Relaxed structures: amorphous Zr41Hf37Ge22 oxide

A learned potential made each cell by melting and quenching, and DFT then relaxed it at 0 K.

A cell of the glass, with its volume free (Ge7Hf12O66Zr14), relaxed in r2SCAN+rVV10:
99
Lattice="10.6765 0 0 0 10.6765 0 0 0 10.6765" pbc="T T T"
O 5.869 0.691 0.099
O 9.157 5.419 0.154
O 0.226 9.83 0.401
Hf 5.221 2.804 0.545
O 8.541 1.09 0.661
Ge 8.699 3.704 0.677
O 1.248 6.403 0.734
O 1.076 1.503 0.756
O 6.746 7.184 0.801
O 4.272 9.511 0.844
O 3.984 6.822 0.947
Zr 2.773 4.904 1.042
Zr 2.116 10.289 0.993
O 7.042 3.657 1.291
O 9.532 7.983 1.573
Hf 9.06 10.158 1.622
O 4.743 4.416 1.738
Ge 5.405 10.569 1.726
O 9.685 3.402 2.1
O 4.929 1.563 2.234
O 7.014 10.101 2.322
O 2.381 3.417 2.384
O 2.151 8.673 2.407
Zr 0.614 7.213 2.507
Zr 0.662 2.099 2.627
O 10.159 0.415 2.944
O 2.321 6.024 2.936
Hf 3.995 7.549 2.938
O 2.26 0.545 2.995
Zr 5.982 4.375 3.335
O 4.608 9.861 3.305
O 10.012 6.085 3.662
O 7.573 5.635 3.782
O 8.419 8.706 3.817
O 5.749 7.712 3.978
Hf 4.027 1.323 4.14
O 7.439 3.073 4.097
O 0.538 3.541 4.07
O 4.588 3.275 4.238
O 4.447 5.738 4.162
Ge 8.567 7.003 4.176
Zr 9.303 4.063 4.278
Zr 2.685 4.327 4.304
O 0.334 8.439 4.287
Hf 2.002 9.604 4.369
Hf 6.489 9.567 4.371
O 3.175 7.985 4.751
O 5.797 0.76 4.901
O 2.545 2.388 5.194
O 8.079 10.584 5.352
O 0.653 0.039 5.603
Zr 9.727 9.484 5.581
O 3.238 10.662 5.56
Zr 7.344 1.822 5.778
O 9.365 2.609 5.761
O 1.66 5.302 5.754
Hf 4.73 7.046 5.878
O 8.652 7.452 5.943
O 9.065 4.997 6.15
O 6.126 8.669 6.278
O 6.311 5.9 6.542
O 5.982 2.905 6.68
Zr 2.057 1.171 6.766
O 3.932 5.176 6.977
Ge 7.996 6.106 7.068
Ge 2.14 4.874 7.361
O 3.804 8.025 7.376
O 0.968 8.767 7.459
Hf 9.301 3.455 7.648
O 9.089 9.6 7.563
O 8.278 1.669 7.733
O 2.256 3.137 7.797
Zr 5.629 4.331 7.981
Hf 7.131 9.031 7.963
O 0.239 4.604 8.067
O 3.429 0.795 8.167
O 7.761 4.646 8.184
Ge 2.34 8.011 8.245
O 6.244 0.07 8.372
O 7.841 7.182 8.521
O 0.742 0.888 8.56
O 2.038 6.26 8.646
Zr 10.55 9.628 9.037
O 5.54 8.49 9.383
Hf 4.473 10.333 9.442
O 6.202 2.844 9.462
O 5.299 5.659 9.488
O 10.317 7.551 9.487
Zr 7.568 1.298 9.585
O 2.523 9.139 9.633
Zr 2.014 2.247 9.734
O 9.063 2.982 9.777
Hf 0.285 5.662 9.807
O 8.418 9.449 10.036
O 3.636 3.541 10.265
O 1.243 4.018 10.541
Ge 5.324 7.061 10.469
Hf 8.509 7.436 10.595
O 3.331 0.952 10.661

A cell of the glass, with its volume free (Ge8Hf12O66Zr13), relaxed in r2SCAN+rVV10:
99
Lattice="10.7193 0 0 0 10.7193 0 0 0 10.7193" pbc="T T T"
Ge 7.298 1.609 0.091
Zr 3.557 5.533 0.182
O 2.311 7.159 0.163
Zr 10.253 10.608 0.231
Zr 6.544 7.301 0.259
O 1.438 10.074 0.326
Ge 0.879 2.938 0.538
O 5.069 8.805 0.499
O 10.544 6.05 0.618
O 8.414 2.715 0.771
Zr 8.776 4.645 0.937
O 5.999 1.212 1.208
Hf 4.151 2.337 1.324
O 3.801 0.208 1.418
O 2.133 1.988 1.354
O 5.221 6.208 1.383
O 10.273 8.819 1.483
O 7.309 8.934 1.562
O 7.94 6.541 1.719
Hf 0.993 7.344 1.739
O 10.495 3.546 1.769
O 3.466 4.297 1.794
O 10.68 0.716 2.123
O 2.622 8.725 2.11
Hf 5.532 9.917 2.184
Zr 1.96 10.63 2.393
O 7.178 4.274 2.583
Hf 8.833 8.277 2.795
O 2.334 6.379 2.977
Hf 6.319 6.23 3.168
O 4.191 2.565 3.311
O 10.311 6.818 3.269
O 5.122 8.153 3.251
O 8.345 1.836 3.545
Zr 10.616 2.272 3.536
Hf 3.063 4.538 3.729
O 6.814 10.392 3.808
O 1.253 3.745 3.96
O 4.171 10.446 3.954
O 1.683 1.134 4.11
Ge 7.722 3.513 4.113
Hf 3.255 7.948 4.068
O 7.457 7.642 4.201
O 9.397 9.634 4.201
O 9.447 3.931 4.298
O 4.699 5.673 4.282
O 1.651 9.239 4.267
Ge 8.407 0.355 4.605
Zr 0.089 5.437 4.811
O 7.203 5.283 4.857
Zr 3.625 1.521 4.965
O 10.05 1.098 5.215
O 6.605 2.946 5.399
O 2.025 5.809 5.36
Hf 5.661 9.877 5.431
O 3.652 3.542 5.636
Zr 0.763 10.392 5.688
O 4.217 8.358 5.845
Hf 5.537 4.722 6.017
O 9.714 6.352 6.101
Zr 7.919 7.087 6.096
O 7.57 0.21 6.175
O 5.096 0.918 6.192
O 2.552 0.476 6.438
O 0.38 4.077 6.689
O 6.511 8.636 6.796
O 4.071 5.8 6.974
O 0.992 8.842 6.992
Zr 2.358 4.616 7.075
O 8.987 8.625 7.066
O 6.581 6.064 7.173
Hf 6.706 1.867 7.353
O 8.629 2.354 7.54
O 0.45 0.829 7.701
Hf 4.979 7.439 7.691
O 5.6 3.658 7.762
Ge 10.458 8.291 8.022
Ge 2.2 1.037 8.109
Hf 10.42 2.767 8.076
O 2.165 2.801 8.153
Zr 7.763 9.676 8.448
O 6.34 0.257 8.451
O 1.991 5.702 8.698
O 10.267 6.789 8.819
O 3.706 8.389 8.787
O 6.859 8.084 9.185
O 3.185 0.351 9.319
O 9.878 9.457 9.255
O 6.766 2.557 9.434
Ge 5.965 4.257 9.444
O 5.065 5.968 9.475
O 10.091 4.192 9.569
Ge 0.519 5.581 9.712
O 0.169 1.777 10.117
O 8.215 0.19 10.339
O 7.313 5.142 10.282
Zr 3.257 9.3 10.444
O 4.639 3.617 10.474
O 1.73 4.356 10.669

A cell of the glass, with its volume free (Ge7Hf13O68Zr14), relaxed in r2SCAN+rVV10:
102
Lattice="10.8228 0 0 0 10.8228 0 0 0 10.8228" pbc="T T T"
Hf 3.842 5.105 0.047
O 7.167 9.719 0.169
Hf 3.241 1.665 0.343
Hf 5.429 8.361 0.393
O 5.416 1.423 0.465
O 2.9 10.485 0.693
O 10.262 10.819 0.921
O 2.83 3.627 1.011
Hf 7.015 5.184 1.012
O 0.023 5.818 1.045
O 10.036 2.537 1.098
Zr 0.834 3.904 1.297
O 6.884 7.207 1.389
Zr 8.717 9.52 1.63
O 5.043 5.309 1.689
O 1.314 8.875 1.65
O 4.366 8.574 1.985
O 7.052 3.331 2.076
O 2.48 5.933 2.14
O 1.573 2.072 2.234
O 7.503 0.49 2.283
Hf 5.874 1.727 2.487
Zr 0.768 7.108 2.475
O 3.909 0.892 2.621
Hf 10.583 1.259 2.608
O 8.375 5.39 2.587
O 9.633 7.84 2.583
Hf 2.973 9.773 2.683
O 10.627 3.768 3.148
O 7.442 9.061 3.258
O 9.782 10.281 3.341
O 4.533 3.233 3.431
Zr 4.011 5.255 3.419
Hf 7.823 7.107 3.453
Zr 8.485 3.644 3.659
O 1.416 0.194 3.799
O 9.077 1.732 3.946
Zr 2.83 2.113 4.038
O 5.908 6.565 4.029
O 1.62 8.379 4.141
O 2.323 4.144 4.184
O 0.451 6.137 4.309
O 4.089 9.506 4.427
Hf 7.817 10.708 4.363
O 6.086 0.996 4.452
Ge 0.577 4.303 4.724
Hf 0.21 9.696 4.799
O 3.574 6.632 4.954
O 7.077 3.541 5.067
O 0.795 2.486 5.249
O 9.649 4.345 5.396
O 8.379 6.991 5.35
Zr 5.262 7.819 5.457
Ge 4.874 10.742 5.457
O 3.748 1.278 5.604
O 6.382 9.665 5.614
O 9.096 9.851 5.707
Hf 1.801 6.991 5.768
O 1.062 5.125 6.386
O 0.118 8.109 6.392
O 0.428 0.053 6.482
Ge 10.617 1.716 6.49
O 8.858 1.64 6.646
Zr 9.616 6.064 6.555
Zr 7.348 3.035 6.891
O 4.248 9.783 6.938
O 5.742 6.876 7.069
O 2.963 3.366 7.439
O 8.136 4.843 7.477
O 2.663 7.244 7.518
Zr 9.752 9.549 7.578
O 5.646 4.038 7.702
O 5.947 1.63 7.974
O 0.139 2.534 8.004
Ge 4.406 2.739 8.22
Hf 1.361 4.221 8.285
O 8.977 7.651 8.283
O 10.638 5.663 8.362
Zr 6.597 5.771 8.46
O 7.89 10.045 8.509
Ge 3.87 10.243 8.549
O 3.632 1.109 8.971
O 2.462 9.357 9.09
O 10.533 10.574 9.127
Ge 2.45 7.427 9.237
O 2.303 5.559 9.54
Ge 7.913 8.611 9.546
O 6.543 7.554 9.555
O 8.247 1.774 9.738
O 5.145 9.842 9.682
Zr 6.634 0.677 9.771
O 4.004 3.273 9.878
Zr 10.282 1.796 9.986
O 0.869 7.841 9.977
O 0.432 3.738 10.11
Zr 10.046 6.409 10.096
O 5.736 5.107 10.166
O 8.277 5.465 10.252
O 3.883 7.265 10.346
O 1.399 1.232 10.401
O 9.215 8.285 10.747
Hf 1.113 9.932 10.667

A cell of the glass, with its volume free (Ge7Hf12O66Zr14), relaxed in r2SCAN+rVV10:
99
Lattice="10.8031 0 0 0 10.8031 0 0 0 10.8031" pbc="T T T"
Hf 8.927 0.609 0.156
O 8.949 4.696 0.298
Zr 7.293 3.577 0.415
O 6.171 5.349 0.575
O 3.387 4.59 0.854
O 1.787 10.256 0.933
Hf 3.983 2.536 1.115
Zr 7.286 8.15 1.127
Zr 0.459 8.805 1.084
O 7.381 1.623 1.189
Zr 10.39 5.596 1.214
Ge 1.057 0.983 1.436
O 1.316 6.954 1.395
O 7.851 10.028 1.4
O 9.476 7.475 1.593
O 10.186 0.256 1.852
O 2.081 2.405 1.873
O 4.513 0.838 2.157
O 0.859 4.537 2.393
Hf 2.513 5.673 2.37
O 4.368 6.729 2.423
O 7.494 3.874 2.469
Zr 6.549 0.399 2.573
Hf 5.987 5.402 2.618
O 5.749 9.239 2.573
O 4.874 3.548 2.669
O 7.288 6.922 2.768
O 10.115 2.581 3.161
O 0.007 8.839 3.209
O 9.478 5.421 3.294
O 1.325 0.681 3.355
Ge 4.559 8.22 3.398
Ge 8.893 3.777 3.54
O 3.015 9.109 3.456
Hf 9.216 7.45 3.735
Zr 10.101 0.234 3.938
O 8.103 0.909 3.906
Zr 1.22 2.985 4.009
Zr 3.569 0.323 4.067
O 2.882 4.435 4.059
O 2.062 6.76 4.076
O 5.594 1.506 4.324
O 8.139 8.995 4.349
O 6.025 4.877 4.531
Hf 4.575 3.401 4.738
O 5.309 7.527 4.8
Hf 1.362 8.536 4.788
O 2.982 2.073 4.879
O 8.392 3.517 5.186
O 10.492 7.055 5.321
O 4.775 9.989 5.283
O 0.09 1.566 5.419
O 0.741 4.415 5.477
O 10.626 9.786 5.507
Hf 7.23 1.793 5.554
O 2.269 10.325 5.665
Hf 2.4 5.706 5.808
Hf 6.768 8.59 5.764
O 7.613 6.665 5.972
O 4.167 4.942 6.274
O 2.539 7.782 6.34
O 5.931 3.074 6.383
O 7.102 10.679 6.353
Zr 6.369 5.121 6.546
Zr 10.045 5.48 6.658
Hf 0.695 0.286 6.82
Hf 3.712 9.403 6.944
O 8.421 1.67 7.296
O 5.358 8.359 7.4
O 8.161 4.501 7.584
O 1.264 5.776 7.574
O 7.902 8.751 7.676
Ge 8.106 10.66 7.818
O 1.701 1.713 7.984
O 9.914 10.4 7.954
O 4.382 0.224 8.06
O 10.536 3.537 8.116
O 9.783 6.675 8.112
Ge 8.873 3.07 8.279
O 2.033 9.992 8.253
O 5.865 5.761 8.519
Ge 2.916 0.66 8.856
Zr 9.653 8.451 8.945
O 2.997 3.915 9.022
Zr 6.441 7.661 8.967
Ge 1.518 6.364 9.249
Zr 1.262 3.115 9.502
O 3.215 6.617 9.522
O 7.687 10.671 9.499
O 8.42 2.44 9.832
O 0.64 7.795 9.826
Zr 4.404 4.991 9.899
O 8.163 7.657 10.091
O 0.785 5.052 10.248
O 2.853 1.575 10.341
O 5.349 3.087 10.502
O 9.979 9.671 10.566
O 5.707 8.17 10.666
O 0.142 1.746 10.786

A cell of the glass, with its volume free (Ge8Hf12O66Zr13), relaxed in r2SCAN+rVV10:
99
Lattice="10.784 0 0 0 10.784 0 0 0 10.784" pbc="T T T"
Hf 2.527 2.669 0.129
O 1.849 4.854 0.069
O 3.146 0.658 0.321
Ge 10.338 1.871 0.419
O 7.67 7.112 0.584
Zr 5.69 8.313 0.639
Ge 4.967 4.868 0.722
Ge 10.451 8.531 0.884
O 6.095 10.308 0.891
O 1.153 9.451 0.96
O 6.413 2.058 1.153
Hf 2.264 6.543 1.4
O 10.776 6.854 1.381
O 0.963 2.139 1.518
O 9.292 2.613 1.642
O 6.438 4.768 1.666
O 3.757 8.072 1.664
Zr 4.719 0.912 1.833
O 9.201 9.31 1.761
O 3.573 2.716 2.078
O 3.778 5.287 2.059
Hf 7.577 6.234 2.441
O 6.548 8.097 2.64
O 1.352 4.846 2.674
Zr 7.469 2.324 2.811
O 9.067 4.952 2.941
O 1.651 7.409 3.145
O 3.388 10.704 3.139
Hf 0.017 3.056 3.242
O 8.28 0.542 3.334
Ge 3.013 4.031 3.257
Hf 8.07 9.336 3.334
O 5.84 1.157 3.514
Hf 10.716 6.282 3.478
Hf 3.064 8.752 3.464
O 9.01 7.448 3.66
O 0.247 1.176 4.117
O 1.876 2.902 4.072
O 6.67 3.422 4.322
O 9.06 2.716 4.378
O 6.969 5.92 4.427
O 4.319 7.715 4.441
Zr 2.278 0.933 4.731
O 3.743 4.742 4.701
O 10.589 4.602 4.809
O 9.547 9.694 4.836
O 3.942 1.911 5.035
Hf 8.299 4.511 5.13
Zr 9.365 0.845 5.248
O 2.164 9.403 5.247
O 0.209 7.102 5.306
O 7.271 8.672 5.395
Zr 5.785 2.012 5.533
Zr 5.797 7.204 5.485
O 7.354 0.609 5.917
Hf 9.301 8.006 5.926
O 8.961 5.997 6.409
O 2.176 6.591 6.508
O 1.82 1.04 6.602
Ge 1.75 8.37 6.642
O 7.504 3.487 6.728
Zr 3.583 4.796 6.69
Zr 0.322 5.39 6.666
O 5.166 6.065 7.034
O 5.227 8.574 7.03
O 5.081 0.57 7.128
O 1.731 3.91 7.073
O 4.78 3.193 7.231
O 0.085 8.797 7.174
Zr 6.688 9.926 7.194
O 9.964 0.9 7.26
O 10.062 3.617 7.519
O 8.456 8.548 7.717
Hf 0.857 2.12 7.888
O 2.701 8.71 8.117
Ge 8.415 3.741 8.226
Ge 4.438 1.792 8.262
O 3.238 5.712 8.628
O 0.203 6.053 8.619
Zr 4.436 7.5 8.625
Zr 9.852 10.127 8.651
O 7.718 10.601 8.803
O 2.808 2.093 8.882
O 8.067 5.292 8.953
O 0.943 10.752 9.12
O 6.408 8.012 9.329
Zr 8.215 7.169 9.421
O 8.143 2.614 9.502
Ge 1.705 5.926 9.456
O 5.48 1.381 9.557
O 0.526 2.602 9.901
O 9.833 8.454 9.998
O 4.273 9.036 10.028
Hf 2.36 9.729 10.148
Hf 7.228 1.056 10.335
O 2.032 7.448 10.344
O 4.303 3.616 10.529
O 9.429 0.518 10.561
O 4.889 6.413 10.652

A cell of the glass, with its volume free (Ge7Hf13O68Zr14), relaxed in r2SCAN+rVV10:
102
Lattice="10.9026 0 0 0 10.9026 0 0 0 10.9026" pbc="T T T"
O 3.598 3.285 0.097
O 1.967 1.038 0.19
O 10.446 3.87 0.492
Ge 6.75 4.587 0.647
O 3.072 9.689 0.564
O 8.029 5.834 0.66
Ge 2.911 7.865 0.723
O 1.221 8.032 1.088
Hf 0.975 10.35 1.136
Ge 4.44 10.765 1.105
Hf 8.525 10.481 1.267
O 8.953 1.654 1.475
Zr 2.395 2.629 1.617
O 10.693 6.113 1.605
Hf 6.187 7.643 1.658
O 5.546 9.633 1.789
O 5.731 5.708 1.911
O 6.31 3.444 1.975
O 10.193 9.6 1.987
O 3.941 7.565 2.127
Ge 10.375 4.475 2.155
O 3.743 0.991 2.268
O 7.865 8.726 2.326
O 7.089 0.431 2.548
O 1.153 1.118 2.679
O 3.483 3.682 2.808
Hf 7.667 2.306 2.937
O 0.765 3.568 2.886
Hf 0.236 7.779 2.916
O 1.703 9.489 3.034
O 8.952 4.004 3.096
Hf 5.162 4.367 3.596
O 9.48 6.734 3.735
O 1.628 6.935 3.946
O 4.092 9.908 3.905
Zr 6.106 10.156 3.888
Hf 2.43 0.182 3.981
O 6.222 8.068 4
O 5.984 2.443 4.212
Zr 3.328 7.891 4.174
Hf 8.466 8.393 4.343
Zr 10.633 2.353 4.442
O 8.816 1.619 4.502
O 6.726 5.264 4.73
O 10.428 8.921 4.694
O 4.238 6.119 4.76
Zr 8.741 5.369 5.138
O 7.876 10.172 5.051
O 10.33 4.122 5.24
O 0.817 0.745 5.294
O 4.148 3.669 5.428
O 2.353 9.461 5.59
O 5.53 0.021 5.759
O 3.287 0.944 5.91
O 7.955 7.255 5.901
Hf 5.942 6.948 5.955
O 4.505 8.388 5.951
Zr 5.14 2.079 6.069
Hf 0.442 9.742 6.266
Ge 3.993 10.077 6.355
Zr 8.343 0.785 6.632
O 10.205 2.135 6.599
Hf 3.239 5.036 6.579
O 10.336 6.071 6.646
O 7.02 2.281 6.687
O 1.635 3.738 6.739
O 2.244 6.75 6.831
O 8.274 4.441 6.957
O 5.151 5.62 7.245
Hf 1.255 1.832 7.311
O 9.807 10.451 7.418
Zr 10.278 4.142 7.53
Ge 0.699 6.757 7.635
O 0.3 8.435 7.808
O 7.167 10.487 7.818
O 1.522 10.799 7.789
O 6.003 7.821 8.067
O 4.168 10.047 8.131
O 5.197 2.814 8.263
Zr 7.221 3.474 8.495
O 2.843 1.875 8.662
O 8.448 1.856 8.663
O 3.346 4.821 8.661
O 0.175 2.59 8.897
O 0.452 5.658 8.984
Zr 6.172 9.584 9.148
O 9.086 4.451 9.248
Hf 4.908 6.472 9.177
Ge 3.793 3.241 9.292
Zr 10.016 9.579 9.308
Zr 2.683 10.837 9.462
O 5.939 4.938 9.937
O 9.6 7.768 9.927
O 1.034 9.688 10.041
O 3.227 7.144 10.101
O 4.873 0.191 10.343
Zr 9.506 2.324 10.361
O 7.86 9.866 10.396
Zr 9.833 5.908 10.501
O 7.519 3.144 10.632
O 5.764 7.805 10.628
O 10.088 0.234 10.757
